Relaxed structures: Ag9In4 with Zn on 4 of 36 Ag sites

The cell and atoms relaxed within their starting symmetry. The learned potential PET-MAD chose the sites of any additives.

The crystal (Ag32In16Zn4), relaxed in r2SCAN:
{"group": "P-43m", "cell": {"a": 9.89}, "sites": [["Ag", "4e", 0.1691, 0.1691, 0.8309], ["Ag", "4e", 0.3304, 0.3304, 0.3304], ["Ag", "6f", 0, 0, 0.3499], ["Ag", "6g", 0.1426, 0.5, 0.5], ["Ag", "12i", 0.182, 0.182, 0.5316], ["In", "4e", 0.3787, 0.3787, 0.6213], ["In", "12i", 0.0367, 0.3081, 0.3081], ["Zn", "4e", 0.0967, 0.0967, 0.0967]]}
